Relaxed structures from a DFT study of these cases:
- Ti in place of one Ni atom 0.2 Å below the Al/Ni-terminated NiAl(110) surface
- Ti in place of one Ni atom 2.1 Å below the Al/Ni-terminated NiAl(110) surface
- Ti in place of one Ni atom 4.2 Å below the Al/Ni-terminated NiAl(110) surface

They can include metastable forms, forms that only their symmetry keeps from distorting, and reference structures, such as a clean host or a free molecule. Many lattices were held, and may come from another functional. Learned potentials proposed many of the starting structures, and made any amorphous part.

A slab (36 Al, 35 Ni and 1 Ti atoms), relaxed in rev-vdW-DF2 with the first 24 atoms held:
72
Lattice="8.6358 0 0 -2.8786 8.1419 0 0 0 23.7" pbc="T T F"
Ni 0 0 5.5
Al 6.237 0.678 5.5
Ni 3.838 1.357 5.5
Al 1.439 2.035 5.5
Ni -0.96 2.714 5.5
Al 5.277 3.392 5.5
Ni 2.879 4.071 5.5
Al 0.48 4.75 5.5
Ni -1.919 5.428 5.5
Al 4.318 6.106 5.5
Ni 1.919 6.785 5.5
Al -0.48 7.463 5.5
Al 4.318 0 7.535
Ni 1.919 0.678 7.535
Al -0.48 1.357 7.535
Ni 5.757 2.035 7.535
Al 3.358 2.714 7.535
Ni 0.959 3.392 7.535
Al -1.439 4.071 7.535
Ni 4.798 4.75 7.535
Al 2.399 5.428 7.535
Ni 0 6.106 7.535
Al -2.399 6.785 7.535
Ni 3.838 7.463 7.535
Al 6.239 0.673 9.561
Ni 3.839 1.356 9.563
Al 1.439 2.035 9.576
Ni 7.675 2.715 9.563
Al 5.275 3.398 9.56
Ni 2.872 4.075 9.565
Al 0.478 4.747 9.574
Ni -1.919 5.432 9.561
Al 4.318 6.106 9.563
Ni 1.919 6.781 9.562
Al -0.479 7.466 9.574
Ni -2.872 8.138 9.565
Ni 1.925 0.677 11.631
Al -0.476 1.354 11.59
Ni 5.757 2.035 11.566
Al 3.354 2.716 11.59
Ni 0.953 3.394 11.631
Al -1.437 4.078 11.603
Ni 4.807 4.761 11.598
Al 2.394 5.429 11.612
Ni 0 6.106 11.611
Al -2.395 6.783 11.612
Ni 3.828 7.452 11.598
Al 1.436 8.134 11.603
Ni 8.626 0.014 13.61
Al 6.227 0.678 13.593
Ni 3.828 1.371 13.6
Ni -0.951 2.699 13.6
Al 5.286 3.392 13.593
Ni 2.887 4.057 13.61
Al 4.317 6.107 13.638
Al 1.438 2.035 13.684
Al 0.48 4.753 13.663
Ni -1.897 5.436 13.672
Ni 1.895 6.777 13.672
Al -0.482 7.459 13.663
Ni 5.756 2.035 15.504
Ni 4.848 4.697 15.547
Ni 3.787 7.515 15.548
Ni 1.922 0.613 15.629
Ni 0.955 3.458 15.629
Al 4.365 0.126 15.796
Al -0.474 1.364 15.753
Al 3.351 2.706 15.753
Al 7.147 3.943 15.796
Al 2.555 5.392 15.78
Al 6.081 6.82 15.78
Ti 0 6.105 16.013

A slab (36 Al, 35 Ni and 1 Ti atoms), relaxed in rev-vdW-DF2 with the first 24 atoms held:
72
Lattice="8.6358 0 0 -2.8786 8.1419 0 0 0 23.7" pbc="T T F"
Ni 0 0 5.5
Al 6.237 0.678 5.5
Ni 3.838 1.357 5.5
Al 1.439 2.035 5.5
Ni -0.96 2.714 5.5
Al 5.277 3.392 5.5
Ni 2.879 4.071 5.5
Al 0.48 4.75 5.5
Ni -1.919 5.428 5.5
Al 4.318 6.106 5.5
Ni 1.919 6.785 5.5
Al -0.48 7.463 5.5
Al 4.318 0 7.535
Ni 1.919 0.678 7.535
Al -0.48 1.357 7.535
Ni 5.757 2.035 7.535
Al 3.358 2.714 7.535
Ni 0.959 3.392 7.535
Al -1.439 4.071 7.535
Ni 4.798 4.75 7.535
Al 2.399 5.428 7.535
Ni 0 6.106 7.535
Al -2.399 6.785 7.535
Ni 3.838 7.463 7.535
Al 6.237 0.683 9.549
Al -0.48 7.458 9.549
Ni 0 0 9.563
Ni 3.832 1.362 9.566
Al 1.436 2.04 9.572
Ni -0.949 2.722 9.576
Al 5.277 3.394 9.572
Ni 2.879 4.071 9.564
Al 0.48 4.747 9.572
Ni 6.706 5.42 9.576
Al 4.321 6.101 9.572
Ni 1.925 6.78 9.566
Al 4.318 0 11.61
Ni 1.924 0.648 11.567
Al -0.478 1.355 11.596
Ni 5.761 2.014 11.574
Al 3.36 2.703 11.607
Al -1.439 4.071 11.602
Al 2.397 5.439 11.607
Ni -0.004 6.127 11.574
Al 6.235 6.787 11.596
Ni 3.833 7.493 11.567
Ni 0.978 3.406 11.654
Ni 4.779 4.736 11.655
Ni 3.841 1.375 13.646
Al 1.401 1.929 13.609
Ni -0.923 2.684 13.648
Al 5.401 3.348 13.626
Al 0.356 4.793 13.626
Ni 6.68 5.457 13.647
Al 4.357 6.213 13.61
Ni 1.916 6.766 13.646
Ni 0 0 13.651
Al 6.235 0.673 13.65
Al -0.477 7.468 13.65
Ti 2.878 4.071 13.96
Ni 1.919 0.693 15.597
Ni 5.789 2.039 15.601
Ni 1.074 3.415 15.56
Ni 4.682 4.726 15.56
Ni -0.031 6.102 15.6
Ni 3.838 7.448 15.598
Al 4.318 0 15.784
Al -0.472 1.346 15.798
Al -1.439 4.071 15.783
Al 6.23 6.795 15.798
Al 3.433 2.562 16.124
Al 2.324 5.579 16.124

A slab (36 Al, 35 Ni and 1 Ti atoms), relaxed in rev-vdW-DF2 with the first 24 atoms held:
72
Lattice="8.6358 0 0 -2.8786 8.1419 0 0 0 23.7" pbc="T T F"
Ni 0 0 5.5
Al 6.237 0.678 5.5
Ni 3.838 1.357 5.5
Al 1.439 2.035 5.5
Ni -0.96 2.714 5.5
Al 5.277 3.392 5.5
Ni 2.879 4.071 5.5
Al 0.48 4.75 5.5
Ni -1.919 5.428 5.5
Al 4.318 6.106 5.5
Ni 1.919 6.785 5.5
Al -0.48 7.463 5.5
Al 4.318 0 7.535
Ni 1.919 0.678 7.535
Al -0.48 1.357 7.535
Ni 5.757 2.035 7.535
Al 3.358 2.714 7.535
Ni 0.959 3.392 7.535
Al -1.439 4.071 7.535
Ni 4.798 4.75 7.535
Al 2.399 5.428 7.535
Ni 0 6.106 7.535
Al -2.399 6.785 7.535
Ni 3.838 7.463 7.535
Al 5.298 3.339 9.531
Al 4.296 6.159 9.53
Ni -0.001 0.023 9.551
Al 6.237 0.678 9.597
Ni 3.838 1.333 9.551
Al 1.447 2.037 9.568
Ni -0.939 2.7 9.552
Ni 2.918 4.082 9.616
Al 0.48 4.749 9.564
Ni 6.677 5.416 9.617
Ni 1.897 6.799 9.551
Al -0.488 7.462 9.568
Al 4.318 0.002 11.622
Ni 1.92 0.679 11.635
Al -0.478 1.355 11.622
Al 3.326 2.615 11.622
Ni 0.982 3.368 11.619
Al -1.327 4.03 11.615
Al 2.288 5.469 11.614
Ni -0.02 6.13 11.619
Al -2.364 6.885 11.623
Ni 5.767 2.051 11.676
Ti 4.799 4.75 11.718
Ni 3.831 7.448 11.676
Ni 2.925 4.095 13.618
Ni 6.677 5.406 13.618
Ni -0.001 0.031 13.685
Al 6.241 0.679 13.73
Ni 3.847 1.328 13.684
Al 1.452 2.044 13.681
Ni -0.942 2.699 13.672
Al 0.483 4.75 13.668
Ni 1.909 6.801 13.671
Al -0.486 7.456 13.681
Al 5.303 3.321 13.852
Al 4.299 6.179 13.853
Ni 1.924 0.68 15.604
Ni 0.97 3.412 15.593
Ni -0.001 6.09 15.593
Ni 5.776 1.98 15.718
Ni 4.802 4.75 15.71
Ni 3.83 7.521 15.719
Al 3.347 2.713 15.83
Al -1.423 4.072 15.836
Al 2.392 5.43 15.839
Al -2.377 6.787 15.828
Al -0.45 1.377 15.857
Al 1.421 8.125 15.856
